Relaxed structures: Fm-3m Co2FeGa(110) on Fm-3m NiSi2(110)

1 cell of Co2FeGa(110) on 1 of NiSi2(110), with [1-10] along [1-10]; the film is strained by −4.9% and −4.9% in the plane and +5.4% along its normal. The learned potential PET-MAD placed the film on the substrate, for up to three pairs of terminations. DFT then relaxed up to 6 Å on each side of the interface, with the rest of the substrate held and the rest of the film rigid, and the same atoms of each slab alone.

The interface (12 Co, 6 Fe, 6 Ga, 7 Ni and 14 Si atoms), relaxed in r2SCAN+rVV10:
45
Lattice="3.8004 0 0 0 5.3745 0 0 0 38.4" pbc="T T F"
Si 1.904 1.429 7.248
Si 1.905 3.952 7.246
Ni 0.003 0.004 7.358
Si 0.003 1.353 9.145
Si 0.002 4.027 9.144
Ni 1.902 2.69 9.297
Ni 0 0.001 11.088
Si 1.901 1.33 11.095
Si 1.9 4.046 11.096
Si 0 1.344 12.973
Ni 1.9 2.687 12.973
Si 0 4.031 12.973
Ni 0.001 0 14.862
Si 1.901 1.336 14.869
Si 1.901 4.036 14.871
Ni 1.901 2.685 16.721
Si 0.001 1.343 16.79
Si 0.001 4.019 16.78
Ni 0.002 5.358 18.579
Si 1.902 1.41 18.669
Si 1.902 3.941 18.707
Co 1.902 0.006 20.511
Co 1.902 2.691 20.591
Ga 0.002 1.367 20.688
Fe 0.002 3.989 20.651
Fe 1.902 1.325 22.711
Co 0.002 2.676 22.701
Ga 1.902 4.026 22.671
Co 0.002 5.365 22.672
Co 1.903 2.677 24.734
Co 1.903 5.353 24.736
Ga 0.002 1.327 24.764
Fe 0.002 4.018 24.759
Fe 1.903 1.328 26.806
Co 0.003 2.671 26.806
Ga 1.903 4.015 26.806
Co 0.003 5.359 26.806
Ga 0.003 1.328 28.913
Co 1.903 2.671 28.913
Fe 0.003 4.015 28.913
Co 1.903 5.359 28.913
Fe 1.903 1.328 31.019
Co 0.003 2.671 31.019
Ga 1.903 4.015 31.019
Co 0.003 5.359 31.019

The strained slab of Fm-3m Co2FeGa(110) alone (12 Co, 6 Fe and 6 Ga atoms), relaxed in r2SCAN+rVV10:
24
Lattice="3.8004 0 0 0 5.3745 0 0 0 24" pbc="T T F"
Ga 0.007 1.293 6.63
Co 1.907 2.625 6.943
Fe 0.007 3.98 6.902
Co 1.907 5.335 6.943
Co 0.007 2.619 8.887
Co 0.007 5.341 8.887
Fe 1.907 1.293 8.957
Ga 1.907 3.98 8.989
Ga 0.007 1.293 10.985
Co 1.907 2.636 11.009
Fe 0.007 3.98 10.985
Co 1.907 5.324 11.009
Fe 1.907 1.293 13.053
Co 0.007 2.636 13.053
Ga 1.907 3.98 13.053
Co 0.007 5.324 13.053
Ga 0.007 1.293 15.16
Co 1.907 2.636 15.16
Fe 0.007 3.98 15.16
Co 1.907 5.324 15.16
Fe 1.907 1.293 17.267
Co 0.007 2.636 17.267
Ga 1.907 3.98 17.267
Co 0.007 5.324 17.267
